Relaxed point defects in V2CN (P63/mmc)

Each is one defect in a periodic cell, named by the atoms that it adds and removes. Nearby atoms may have rearranged, and its site needn't be the most stable one. Unless it was free, the lattice is the bulk crystal's, which may come from another functional.

Cu in place of one V atom (C24CuN24V47), relaxed in r2SCAN:
96
Lattice="-8.4184 -4.8604 0 8.4184 -4.8604 0 0 0 10.2211" pbc="T T T"
C -5.619 -4.854 0.008
C -2.802 -4.855 0
C 0.003 -4.87 0.008
C 2.808 -4.855 0
C 5.624 -4.854 0.008
C -4.204 -2.432 0
C -1.404 -2.43 0
C 1.409 -2.429 0
C 4.209 -2.432 0
V -2.804 -8.073 1.214
Cu 0.003 -8.099 1.159
V 2.81 -8.073 1.213
V -4.211 -5.666 1.233
V -1.423 -5.681 1.213
V 1.429 -5.681 1.213
V 4.217 -5.666 1.232
V -2.804 -3.239 1.22
V 0.003 -3.244 1.233
V 2.809 -3.239 1.22
V -1.378 -0.822 1.214
V 1.383 -0.822 1.213
N -5.617 -4.855 2.543
N 0.003 -4.868 2.543
N 5.623 -4.854 2.543
N -4.22 -7.281 2.561
N -1.49 -7.238 2.625
N 1.495 -7.238 2.624
N -2.818 -4.852 2.561
N 2.823 -4.852 2.561
N -4.194 -2.42 2.561
N -1.4 -2.445 2.561
N 1.405 -2.444 2.561
N 0.003 -0.102 2.625
V 0.003 -8.099 3.839
V -2.809 -8.096 3.887
V -4.221 -5.661 3.896
V -1.406 -5.666 3.887
V 1.411 -5.666 3.887
V 4.226 -5.661 3.896
V 0.002 -3.256 3.896
V -5.605 -3.235 3.887
V -2.804 -3.239 3.883
V 2.809 -3.239 3.883
V -1.4 -0.815 3.887
V 1.405 -0.815 3.887
C 0.003 -9.712 5.106
C -4.208 -7.287 5.113
C -1.394 -7.293 5.106
C 1.399 -7.293 5.106
C 4.213 -7.287 5.113
C -5.609 -4.859 5.118
C -2.806 -4.859 5.113
C 0.003 -4.859 5.118
C 2.811 -4.859 5.113
C 5.615 -4.859 5.118
C -1.399 -2.431 5.113
C 1.404 -2.431 5.113
V -1.395 -8.906 6.331
V 1.401 -8.906 6.331
V -5.611 -6.479 6.335
V -2.801 -6.481 6.329
V 0.003 -6.485 6.331
V 2.806 -6.481 6.329
V -4.207 -4.048 6.335
V -1.401 -4.05 6.335
V 1.406 -4.05 6.335
V 4.212 -4.048 6.335
V -2.802 -1.619 6.335
V 0.003 -1.615 6.329
N -1.4 -7.289 7.669
N 1.405 -7.289 7.668
N -8.416 -4.858 7.669
N -5.611 -4.858 7.669
N -2.801 -4.855 7.662
N 0.003 -4.861 7.669
N 2.806 -4.855 7.662
N 5.617 -4.858 7.669
N -4.205 -2.433 7.662
N -1.405 -2.428 7.662
N 1.41 -2.428 7.662
N 4.21 -2.433 7.662
V -1.39 -8.903 9.006
V 1.396 -8.903 9.006
V -5.61 -6.479 9.002
V -2.822 -6.469 8.997
V 0.003 -6.491 9.006
V 2.827 -6.469 8.997
V -4.207 -4.049 9.002
V -1.4 -4.049 9.002
V 1.405 -4.049 9.002
V 4.212 -4.049 9.002
V -2.803 -1.618 9.002
V 0.002 -1.639 8.997
C -1.441 -7.266 10.206
C 1.446 -7.266 10.205
C 0.003 -0.045 10.206

Cu in place of one C atom (C23CuN24V48), relaxed in r2SCAN:
96
Lattice="-8.4184 -4.8604 0 8.4184 -4.8604 0 0 0 10.2211" pbc="T T T"
Cu -8.416 -4.859 0.202
V -2.792 -8.106 1.207
V -4.181 -5.683 1.228
V 4.187 -5.683 1.227
V -1.401 -5.64 1.228
V 1.406 -5.64 1.228
V -2.828 -3.254 1.227
V 2.833 -3.254 1.228
V -5.621 -3.245 1.207
V 0.002 -3.225 1.207
V 0.003 -7.85 1.317
V -6.797 -5.794 1.317
V -1.616 -0.933 1.317
N -8.415 -4.859 2.461
N -4.191 -7.298 2.565
N -1.413 -7.251 2.582
N 1.418 -7.25 2.582
N -5.57 -4.867 2.582
N -2.804 -4.859 2.561
N 2.809 -4.859 2.561
N 5.575 -4.868 2.582
N 0.003 -4.841 2.565
N -1.428 -2.459 2.582
N 1.433 -2.459 2.582
N -4.222 -2.438 2.565
V -2.809 -8.096 3.888
V 0.003 -8.101 3.896
V -7.014 -5.668 3.896
V -4.193 -5.67 3.898
V -1.406 -5.656 3.898
V 1.411 -5.657 3.898
V 4.198 -5.67 3.898
V -2.812 -3.25 3.898
V 2.817 -3.25 3.898
V -5.604 -3.236 3.887
V 0.003 -3.245 3.888
V -1.399 -0.808 3.897
C -4.205 -7.29 5.112
C -1.4 -7.288 5.108
C 1.405 -7.288 5.108
C -8.416 -4.859 5.098
C -5.609 -4.86 5.108
C -2.804 -4.859 5.118
C 0.002 -4.857 5.112
C 2.809 -4.859 5.118
C 5.615 -4.86 5.108
C -4.208 -2.43 5.112
C -1.402 -2.428 5.108
C 1.407 -2.428 5.108
V -1.399 -8.91 6.31
V -5.606 -6.481 6.327
V -2.806 -6.475 6.331
V 0.003 -6.474 6.327
V 2.812 -6.475 6.331
V -1.402 -4.053 6.331
V 1.407 -4.053 6.331
V -7.014 -4.05 6.31
V -4.202 -4.048 6.331
V 4.207 -4.048 6.331
V -2.808 -1.621 6.327
V 0.003 -1.617 6.31
N -1.412 -7.28 7.644
N 1.417 -7.28 7.644
N -5.596 -4.853 7.644
N 5.601 -4.853 7.644
N -1.402 -2.443 7.644
N 1.408 -2.443 7.644
N -4.213 -7.286 7.658
N -8.416 -4.859 7.725
N -2.803 -4.859 7.663
N 0.003 -4.866 7.658
N 2.809 -4.859 7.663
N -4.201 -2.425 7.658
V -1.495 -8.855 8.902
V -6.919 -3.994 8.902
V 0.002 -1.727 8.902
V -5.626 -6.469 8.999
V -2.811 -6.476 8.998
V 0.003 -6.498 8.999
V 2.816 -6.477 8.998
V -1.399 -4.056 8.998
V 1.404 -4.056 8.998
V -4.201 -4.044 8.998
V 4.206 -4.044 8.998
V -2.786 -1.609 8.999
C -4.196 -7.296 10.218
C -1.405 -7.275 10.214
C 1.41 -7.275 10.214
C -5.595 -4.862 10.214
C -2.804 -4.859 10.217
C 2.809 -4.859 10.217
C 5.6 -4.862 10.213
C 0.003 -4.846 10.218
C -4.217 -2.435 10.218
C -1.411 -2.44 10.214
C 1.416 -2.44 10.214

Cu in place of one N atom (C24CuN23V48), relaxed in r2SCAN:
96
Lattice="-8.4184 -4.8604 0 8.4184 -4.8604 0 0 0 10.2211" pbc="T T T"
C 0 0 0.132
V 0 -7.938 1.111
V -1.544 -0.891 1.111
V 1.544 -0.891 1.111
V -4.182 -5.677 1.226
V 4.182 -5.677 1.226
V -1.411 -5.644 1.226
V 1.411 -5.644 1.226
V -2.825 -3.26 1.226
V 2.825 -3.26 1.226
V -5.609 -3.238 1.227
V 0 -3.244 1.227
V 5.609 -3.238 1.227
N -1.399 -7.257 2.555
N 1.399 -7.257 2.555
N -5.585 -4.88 2.555
N -2.806 -4.86 2.555
N 2.806 -4.86 2.555
N 5.585 -4.88 2.555
N 0 -4.837 2.555
N -4.23 -2.442 2.555
N -1.434 -2.444 2.555
N 1.434 -2.444 2.555
N 4.23 -2.442 2.555
Cu 0 0 2.555
V -4.182 -5.677 3.884
V 4.182 -5.677 3.884
V -1.411 -5.644 3.884
V 1.411 -5.644 3.884
V -2.825 -3.26 3.884
V 2.825 -3.26 3.884
V -5.609 -3.238 3.884
V 0 -3.244 3.884
V 5.609 -3.238 3.884
V 0 -7.938 3.999
V -1.544 -0.891 3.999
V 1.544 -0.891 3.999
C 0 0 4.979
C -1.423 -7.265 5.14
C 1.423 -7.265 5.14
C -5.58 -4.856 5.14
C -2.806 -4.86 5.12
C 2.806 -4.86 5.12
C 5.58 -4.856 5.14
C 0 -4.844 5.112
C -1.416 -2.46 5.14
C 1.416 -2.46 5.14
C -4.223 -2.438 5.112
C 4.223 -2.438 5.112
V -2.812 -6.477 6.342
V 0 -6.469 6.347
V 2.812 -6.477 6.342
V -7.02 -4.053 6.326
V -1.403 -4.057 6.342
V 1.403 -4.057 6.342
V 7.02 -4.053 6.326
V -4.204 -4.047 6.342
V 4.204 -4.047 6.342
V -2.816 -1.626 6.347
V 0 -1.615 6.326
V 2.816 -1.626 6.347
N -1.397 -7.298 7.666
N 1.397 -7.298 7.666
N -5.621 -4.862 7.666
N -2.806 -4.86 7.666
N 0 -4.855 7.666
N 2.806 -4.86 7.666
N 5.621 -4.862 7.666
N -4.214 -2.433 7.666
N -1.4 -2.422 7.666
N 1.4 -2.422 7.666
N 4.214 -2.433 7.666
N 0 0 7.666
V -2.812 -6.477 8.99
V 0 -6.469 8.985
V 2.812 -6.477 8.99
V -7.02 -4.053 9.006
V -1.403 -4.057 8.99
V 1.403 -4.057 8.99
V 7.02 -4.053 9.006
V -4.204 -4.047 8.99
V 4.204 -4.047 8.99
V -2.816 -1.626 8.985
V 0 -1.615 9.006
V 2.816 -1.626 8.985
C -1.423 -7.265 10.192
C 1.423 -7.265 10.192
C -5.58 -4.856 10.192
C -2.806 -4.86 10.211
C 2.806 -4.86 10.211
C 5.58 -4.856 10.192
C 0 -4.844 10.22
C -1.416 -2.46 10.192
C 1.416 -2.46 10.192
C -4.223 -2.438 10.22
C 4.223 -2.438 10.22
